Relaxed structures: Pnma YFeO3(110) on R-3c Al2O3(01-12)

1 cell of YFeO3(110) on 2 of Al2O3(01-12), with [001] along [01-1-1]; the film is strained by +1.0% and −2.6% in the plane and +0.8% along its normal. The learned potential PET-MAD placed the film on the substrate, for up to three pairs of terminations. DFT then relaxed up to 6 Å on each side of the interface, with the rest of the substrate held and the rest of the film rigid, and the same atoms of each slab alone.

The interface (40 Al, 20 Fe, 120 O and 20 Y atoms), relaxed in r2SCAN+rVV10:
200
Lattice="0 5.1145 0 -9.4981 0 0 0 0 53.76" pbc="T T F"
O -6.357 1.017 6.981
O -1.608 1.017 6.981
O -5.515 3.575 6.983
O -0.766 3.575 6.983
Al -4.884 0.123 7.39
Al -0.135 0.123 7.39
Al -6.988 2.68 7.39
Al -2.239 2.68 7.39
O -8.568 1.597 7.896
O -3.819 1.597 7.896
O -8.053 4.154 7.896
O -3.304 4.154 7.896
Al -7.141 0.474 8.671
Al -2.392 0.474 8.671
Al -9.48 3.032 8.672
Al -4.731 3.032 8.672
O -6.388 2.291 9.121
O -1.639 2.291 9.121
O -5.484 4.849 9.121
O -0.735 4.849 9.121
O -7.86 0.562 10.397
O -3.111 0.562 10.397
O -8.762 3.118 10.398
O -4.013 3.118 10.398
Al -7.122 2.348 10.783
Al -2.373 2.348 10.783
Al -4.75 4.905 10.784
Al -0.001 4.905 10.784
O -5.669 1.233 11.491
O -0.92 1.233 11.491
O -6.203 3.791 11.491
O -1.454 3.791 11.491
Al -7.124 0.119 12.199
Al -2.375 0.119 12.199
Al -4.749 2.676 12.199
Al 0 2.676 12.199
O -7.851 1.909 12.554
O -3.102 1.909 12.554
O -8.771 4.466 12.554
O -4.022 4.466 12.554
O -6.396 0.206 13.9
O -1.647 0.206 13.9
O -5.476 2.763 13.9
O -0.727 2.763 13.9
Al -7.124 1.996 14.255
Al -2.375 1.996 14.255
Al -4.749 4.553 14.255
Al 0 4.553 14.255
O -8.578 0.881 14.963
O -3.829 0.881 14.963
O -8.044 3.438 14.963
O -3.295 3.438 14.963
Al -4.749 2.323 15.671
Al 0 2.323 15.671
Al -7.124 4.881 15.671
Al -2.375 4.881 15.671
O -6.396 1.556 16.026
O -1.647 1.556 16.026
O -5.476 4.114 16.026
O -0.727 4.114 16.026
O -8.771 2.411 17.372
O -4.022 2.411 17.372
O -7.851 4.968 17.372
O -3.102 4.968 17.372
Al -7.124 1.643 17.727
Al -2.375 1.643 17.727
Al -4.749 4.201 17.727
Al 0 4.201 17.727
O -5.668 0.527 18.423
O -0.921 0.526 18.442
O -6.201 3.084 18.417
O -1.457 3.083 18.433
Al -4.738 1.964 19.13
Al -0.016 1.974 19.149
Al -7.122 4.519 19.122
Al -2.379 4.524 19.148
O -7.863 1.212 19.489
O -3.095 1.195 19.532
O -4.012 3.75 19.519
O -8.767 3.75 19.506
O -5.461 2.037 20.796
O -6.406 4.58 20.793
O -1.637 4.568 20.836
O -0.745 2.075 20.868
Al -7.148 1.342 21.162
Al -9.483 3.829 21.21
Al -4.776 3.789 21.228
Al -2.369 1.278 21.254
O -8.626 0.179 21.899
O -3.838 0.098 21.965
O -8.088 2.738 21.986
O -3.316 2.696 22.037
Al -7.107 4.294 22.52
Al -4.747 1.556 22.618
Al -2.292 4.201 22.565
Al -0.121 1.604 22.696
O -6.411 0.857 22.797
O -5.559 3.307 22.949
O -1.69 0.757 22.962
O -0.888 3.291 23.199
O -7.618 4.156 24.217
O -8.955 1.456 24.404
O -4.616 1.215 24.508
Y -6.854 2.193 24.491
Fe -3.9 2.529 25.541
Fe -8.562 5.012 25.455
Y -0.878 2.477 25.767
O -2.752 3.917 25.761
O -5.572 3.047 26.264
O -7.161 0.797 26.442
Y -5.085 0.043 26.649
O -0.564 0.403 26.591
O -8.446 3.335 26.576
O -3.172 1.389 26.891
Fe -2.172 4.837 27.474
Fe -6.994 2.413 27.576
O -1.244 3.253 28.12
O -3.892 4.331 28.4
Y -8.806 4.772 28.405
O -5.542 1.389 28.628
O -6.696 3.933 28.745
O -8.348 1.759 28.884
Y -3.46 2.223 29.018
O -1.529 0.7 29.182
Fe -0.534 2.313 29.776
Fe -5.284 4.895 29.773
O -9.059 3.904 30.433
Y -7.05 2.453 30.606
O -2.204 2.876 30.773
O -3.912 0.745 30.935
O -4.954 3.322 30.943
O -6.718 0.303 31.104
Y -1.811 5.002 31.275
O -9.357 1.36 31.457
Fe -3.601 2.33 32.076
Fe -8.351 4.889 32.075
O -7.346 3.302 32.694
Y -5.395 4.772 32.876
O -0.486 4.361 33.047
O -2.251 1.34 33.208
O -3.293 3.916 33.214
O -5 1.787 33.379
Y -0.154 2.21 33.546
O -7.647 0.756 33.718
Fe -6.676 2.329 34.343
Fe -1.927 4.888 34.342
O -5.707 3.904 34.966
Y -3.699 2.453 35.139
O -8.35 2.876 35.306
O -0.56 0.745 35.468
O -1.602 3.322 35.476
O -3.366 0.303 35.638
Y -7.957 5.002 35.809
O -6.005 1.36 35.99
Fe -0.25 2.33 36.609
Fe -5 4.889 36.608
O -3.994 3.302 37.227
Y -2.043 4.772 37.41
O -6.632 4.361 37.58
O -8.398 1.34 37.741
O -9.44 3.916 37.748
O -1.648 1.787 37.912
Y -6.3 2.21 38.079
O -4.296 0.756 38.252
Fe -3.324 2.329 38.876
Fe -8.074 4.888 38.875
O -2.355 3.904 39.5
Y -0.347 2.453 39.673
O -4.999 2.876 39.84
O -6.707 0.745 40.002
O -7.748 3.322 40.01
O -0.015 0.303 40.171
Y -4.606 5.002 40.342
O -2.654 1.36 40.523
Fe -6.396 2.33 41.142
Fe -1.648 4.889 41.141
O -0.67 3.281 41.767
Y -8.213 4.757 41.918
O -3.295 4.365 42.093
O -5.012 1.378 42.173
O -6.121 3.936 42.274
O -7.809 1.776 42.494
Y -2.924 2.234 42.571
O -0.956 0.707 42.744
Fe -4.735 4.981 43.327
Fe -9.481 2.247 43.433
O -8.542 3.862 44.029
Y -6.503 2.616 44.296
O -3.361 0.833 44.427
O -1.606 2.784 44.381
O -4.449 3.413 44.412
O -6.104 0.515 44.606
Y -1.369 4.944 44.836
O -8.983 1.191 45.17
Fe -7.749 5.001 45.365
Fe -3.198 2.512 45.615
O -6.783 3.809 46.298
O -2.647 4.126 46.431
Y -4.694 4.909 46.382
O -4.355 1.82 46.83

The strained slab of Pnma YFeO3(110) alone (20 Fe, 60 O and 20 Y atoms), relaxed in r2SCAN+rVV10:
100
Lattice="0 5.1145 0 -9.4981 0 0 0 0 35.84" pbc="T T F"
O -7.335 4.334 6.521
O -9.047 1.554 6.928
Y -6.995 2.301 6.978
O -4.95 1.199 7.084
Fe -8.504 5.018 7.731
Fe -3.95 2.43 7.965
O -2.685 3.731 8.209
Y -0.836 2.353 8.531
O -5.599 3.06 8.722
O -7.248 0.818 8.924
O -8.355 3.351 8.941
O -0.576 0.233 9.023
Y -5.194 0.039 9.092
O -3.191 1.3 9.327
Fe -2.224 4.762 9.909
Fe -6.973 2.405 10.039
O -1.239 3.215 10.626
O -3.909 4.284 10.848
Y -8.798 4.763 10.814
O -5.557 1.377 11.09
O -6.704 3.928 11.203
O -8.373 1.759 11.311
Y -3.465 2.177 11.467
O -1.539 0.675 11.619
Fe -5.284 4.864 12.221
Fe -0.538 2.29 12.264
O -9.069 3.882 12.876
Y -7.061 2.432 13.049
O -2.214 2.854 13.216
O -3.922 0.723 13.378
O -4.964 3.3 13.386
O -6.728 0.282 13.548
Y -1.821 4.981 13.719
O -9.367 1.338 13.9
Fe -3.612 2.308 14.519
Fe -8.362 4.867 14.518
O -7.356 3.28 15.137
Y -5.406 4.75 15.319
O -0.496 4.339 15.49
O -2.262 1.318 15.651
O -3.304 3.894 15.658
O -5.01 1.765 15.822
Y -0.164 2.189 15.989
O -7.658 0.734 16.162
Fe -6.686 2.307 16.786
Fe -1.938 4.867 16.785
O -5.717 3.882 17.41
Y -3.709 2.432 17.583
O -8.361 2.854 17.75
O -0.571 0.723 17.912
O -1.612 3.3 17.92
O -3.377 0.282 18.081
Y -7.968 4.981 18.252
O -6.016 1.338 18.433
Fe -0.26 2.308 19.052
Fe -5.01 4.867 19.051
O -4.004 3.28 19.67
Y -2.054 4.75 19.853
O -6.643 4.339 20.024
O -8.408 1.318 20.184
O -9.45 3.894 20.191
O -1.659 1.765 20.355
Y -6.311 2.189 20.523
O -4.306 0.734 20.695
Fe -3.335 2.307 21.32
Fe -8.084 4.867 21.319
O -2.366 3.882 21.943
Y -0.357 2.432 22.116
O -5.009 2.854 22.283
O -6.717 0.723 22.445
O -7.759 3.3 22.453
O -0.025 0.282 22.614
Y -4.616 4.981 22.785
O -2.664 1.338 22.967
Fe -6.407 2.308 23.586
Fe -1.658 4.867 23.585
O -0.68 3.259 24.21
Y -8.224 4.736 24.362
O -3.306 4.343 24.536
O -5.022 1.356 24.616
O -6.131 3.914 24.718
O -7.82 1.755 24.937
Y -2.935 2.213 25.015
O -0.967 0.685 25.188
Fe -4.745 4.959 25.77
Fe -9.491 2.226 25.876
O -8.552 3.84 26.473
Y -6.514 2.595 26.74
O -1.616 2.762 26.825
O -3.371 0.811 26.871
O -4.459 3.392 26.856
O -6.114 0.494 27.049
Y -1.379 4.923 27.279
O -8.994 1.169 27.613
Fe -7.76 4.979 27.808
Fe -3.208 2.49 28.058
O -6.793 3.787 28.742
Y -4.705 4.887 28.825
O -2.658 4.104 28.874
O -4.365 1.798 29.274

The interface (40 Al, 20 Fe, 120 O and 20 Y atoms), relaxed in r2SCAN+rVV10:
200
Lattice="0 5.1145 0 -9.4981 0 0 0 0 53.76" pbc="T T F"
O -6.357 1.017 7.03
O -1.608 1.017 7.03
O -5.515 3.575 7.031
O -0.766 3.575 7.031
Al -4.884 0.123 7.438
Al -0.135 0.123 7.438
Al -6.988 2.68 7.438
Al -2.239 2.68 7.438
O -8.568 1.597 7.944
O -3.819 1.597 7.944
O -8.053 4.154 7.944
O -3.304 4.154 7.944
Al -7.141 0.474 8.719
Al -2.392 0.474 8.719
Al -9.48 3.032 8.72
Al -4.731 3.032 8.72
O -6.388 2.291 9.169
O -1.639 2.291 9.169
O -5.484 4.849 9.169
O -0.735 4.849 9.169
O -7.86 0.562 10.445
O -3.111 0.562 10.445
O -8.762 3.118 10.446
O -4.013 3.118 10.446
Al -7.122 2.348 10.831
Al -2.373 2.348 10.831
Al -4.75 4.905 10.832
Al -0.001 4.905 10.832
O -5.669 1.233 11.539
O -0.92 1.233 11.539
O -6.203 3.791 11.539
O -1.454 3.791 11.539
Al -7.124 0.119 12.247
Al -2.375 0.119 12.247
Al -4.749 2.676 12.247
Al 0 2.676 12.247
O -7.851 1.909 12.602
O -3.102 1.909 12.602
O -8.771 4.466 12.602
O -4.022 4.466 12.602
O -6.396 0.206 13.948
O -1.647 0.206 13.948
O -5.476 2.763 13.948
O -0.727 2.763 13.948
Al -7.124 1.996 14.303
Al -2.375 1.996 14.303
Al -4.749 4.553 14.303
Al 0 4.553 14.303
O -8.578 0.881 15.011
O -3.829 0.881 15.011
O -8.044 3.438 15.011
O -3.295 3.438 15.011
Al -4.749 2.323 15.719
Al 0 2.323 15.719
Al -7.124 4.881 15.719
Al -2.375 4.881 15.719
O -6.396 1.556 16.074
O -1.647 1.556 16.074
O -5.476 4.114 16.074
O -0.727 4.114 16.074
O -8.771 2.411 17.42
O -4.022 2.411 17.42
O -7.851 4.968 17.42
O -3.102 4.968 17.42
Al -7.124 1.643 17.775
Al -2.375 1.643 17.775
Al -4.749 4.201 17.775
Al 0 4.201 17.775
O -5.671 0.532 18.468
O -0.92 0.523 18.481
O -6.206 3.091 18.478
O -1.453 3.08 18.491
Al -9.489 1.963 19.199
Al -4.762 1.974 19.181
Al -7.131 4.534 19.197
Al -2.362 4.522 19.191
O -3.119 1.192 19.531
O -7.851 1.204 19.569
O -8.78 3.756 19.583
O -4.01 3.775 19.55
O -0.756 1.983 20.873
O -5.443 2.054 20.866
O -6.402 4.63 20.864
O -1.641 4.637 20.923
Al -2.429 1.264 21.2
Al -4.751 3.898 21.236
Al -7.058 1.271 21.288
Al -9.495 3.855 21.304
O -8.024 2.685 22.014
O -3.252 2.712 21.953
O -8.549 0.169 22.062
O -3.762 0.188 22.061
Al -0.057 1.652 22.581
Al -4.72 1.773 22.69
Al -2.282 4.085 22.734
Al -7.162 4.179 22.734
O -5.486 3.441 22.896
O -6.301 0.825 23.029
O -0.694 3.293 22.954
O -1.381 0.69 23.352
O -4.194 1.636 24.413
O -2.936 3.978 24.422
O -7.402 3.967 24.565
Y -5.046 4.797 24.61
Fe -1.726 0.098 25.165
Fe -7.009 2.367 25.474
O -6.136 0.877 26.122
O -8.639 1.869 26.181
Y -3.69 2.498 26.277
O -1.83 1.484 26.493
O -0.778 4.204 26.48
O -3.742 4.685 26.668
Y -8.136 4.871 26.699
O -6.192 3.448 26.91
Fe -0.464 2.513 27.437
Fe -5.279 0.027 27.74
O -4.301 1.6 28.275
Y -2.261 0.084 28.357
O -6.977 0.496 28.567
O -8.624 3.474 28.632
O -0.226 0.972 28.751
O -1.961 3.062 28.813
Y -6.566 2.631 29.069
O -4.634 4.11 29.262
Fe -8.389 5.066 29.818
Fe -3.594 2.523 29.869
O -2.644 0.933 30.469
Y -0.636 2.384 30.642
O -5.288 1.962 30.809
O -8.037 1.516 30.979
O -6.996 4.092 30.971
O -0.303 4.534 31.14
Y -4.895 4.949 31.311
O -2.942 3.477 31.492
Fe -6.685 2.507 32.111
Fe -1.937 5.063 32.11
O -0.931 1.536 32.729
Y -8.479 0.065 32.912
O -3.57 0.476 33.083
O -5.335 3.497 33.243
O -6.377 0.921 33.25
O -8.084 3.051 33.414
Y -3.238 2.627 33.581
O -1.233 4.082 33.754
Fe -0.261 2.508 34.379
Fe -5.011 5.064 34.377
O -8.791 0.933 35.002
Y -6.782 2.384 35.175
O -1.936 1.962 35.342
O -4.686 1.516 35.512
O -3.644 4.092 35.504
O -6.45 4.534 35.673
Y -1.543 4.949 35.844
O -9.089 3.477 36.026
Fe -3.333 2.507 36.645
Fe -8.083 5.063 36.644
O -7.078 1.536 37.263
Y -5.127 0.065 37.445
O -0.218 0.476 37.616
O -3.026 0.921 37.783
O -1.983 3.497 37.777
O -4.732 3.051 37.948
Y -9.384 2.627 38.115
O -7.38 4.082 38.288
Fe -6.408 2.508 38.912
Fe -1.66 5.064 38.911
O -5.439 0.933 39.535
Y -3.431 2.384 39.709
O -8.083 1.962 39.875
O -1.334 1.516 40.045
O -0.293 4.092 40.038
O -3.098 4.534 40.207
Y -7.69 4.949 40.378
O -5.737 3.477 40.559
Fe -9.48 2.507 41.178
Fe -4.732 5.063 41.177
O -3.742 1.506 41.745
Y -1.72 0.049 41.93
O -6.405 0.483 42.141
O -9.163 0.952 42.34
O -8.169 3.531 42.31
O -1.43 3.021 42.411
Y -6.104 2.621 42.564
O -4.097 4.035 42.751
Fe -3.103 2.465 43.301
Fe -7.847 5.087 43.567
O -2.178 0.885 43.956
O -4.748 1.837 44.326
Y -0.15 2.45 44.268
O -6.423 4.115 44.465
O -7.528 1.651 44.555
O -9.335 4.555 44.753
Y -4.324 4.843 44.831
O -2.478 3.444 44.909
Fe -1.39 0.118 45.538
Fe -6.189 2.529 45.461
O -0.819 1.771 46.275
O -2.96 0.195 46.652
O -5.012 3.033 46.715
Y -2.881 2.436 46.777

The strained slab of Pnma YFeO3(110) alone (20 Fe, 60 O and 20 Y atoms), relaxed in r2SCAN+rVV10:
100
Lattice="0 5.1145 0 -9.4981 0 0 0 0 35.84" pbc="T T F"
Y -5.513 4.979 6.603
O -3.431 0.556 6.728
O -5.339 2.834 6.747
O -7.577 4.285 7.133
Fe -7 2.633 7.854
Fe -2.196 5.085 7.917
O -5.93 0.904 8.445
Y -4.065 2.281 8.539
O -8.583 1.978 8.647
O -0.854 4.21 8.872
O -1.982 1.533 8.96
O -3.623 4.396 9.074
Y -8.24 4.992 9.145
O -6.231 3.445 9.431
Fe -0.533 2.527 9.837
Fe -5.284 5.037 10.107
O -4.286 1.506 10.645
Y -2.288 0.06 10.854
O -6.965 0.486 10.966
O -0.235 0.955 11.124
O -8.691 3.478 11.089
O -1.95 3.057 11.303
Y -6.639 2.604 11.505
O -4.639 4.083 11.673
Fe -8.406 5.053 12.234
Fe -3.62 2.513 12.254
O -2.669 0.933 12.882
Y -0.66 2.384 13.055
O -5.312 1.962 13.222
O -8.062 1.516 13.392
O -7.021 4.092 13.384
O -0.328 4.534 13.553
Y -4.919 4.949 13.724
O -2.967 3.477 13.906
Fe -6.71 2.507 14.525
Fe -1.961 5.063 14.523
O -0.956 1.535 15.143
Y -8.504 0.065 15.325
O -3.594 0.476 15.496
O -6.402 0.921 15.663
O -5.36 3.497 15.657
O -8.108 3.05 15.828
Y -3.262 2.627 15.995
O -1.258 4.081 16.167
Fe -0.286 2.508 16.792
Fe -5.036 5.064 16.791
O -8.816 0.933 17.415
Y -6.807 2.384 17.588
O -1.961 1.962 17.755
O -4.71 1.516 17.925
O -3.669 4.092 17.917
O -6.475 4.534 18.087
Y -1.568 4.949 18.258
O -9.114 3.477 18.439
Fe -3.358 2.507 19.058
Fe -8.108 5.063 19.057
O -7.102 1.535 19.676
Y -5.152 0.065 19.858
O -0.243 0.476 20.029
O -3.05 0.921 20.197
O -2.008 3.497 20.19
O -4.757 3.05 20.361
Y -9.409 2.627 20.528
O -7.404 4.081 20.701
Fe -6.433 2.508 21.325
Fe -1.684 5.064 21.324
O -5.464 0.933 21.949
Y -3.455 2.384 22.122
O -8.107 1.962 22.289
O -1.359 1.516 22.459
O -0.317 4.092 22.451
O -3.123 4.534 22.62
Y -7.714 4.949 22.791
O -5.762 3.477 22.972
Fe -0.007 2.507 23.591
Fe -4.756 5.063 23.59
O -3.766 1.506 24.159
Y -1.745 0.049 24.343
O -6.43 0.483 24.554
O -8.194 3.531 24.724
O -9.188 0.952 24.753
O -1.455 3.021 24.824
Y -6.129 2.62 24.977
O -4.122 4.035 25.165
Fe -3.127 2.465 25.714
Fe -7.871 5.086 25.98
O -2.203 0.885 26.369
O -4.773 1.837 26.74
Y -0.175 2.45 26.681
O -6.447 4.115 26.878
O -7.553 1.651 26.969
O -9.359 4.555 27.166
Y -4.349 4.843 27.244
O -2.503 3.444 27.323
Fe -6.214 2.529 27.874
Fe -1.415 0.118 27.951
O -0.844 1.771 28.688
O -2.985 0.195 29.065
O -5.037 3.033 29.128
Y -2.905 2.436 29.19
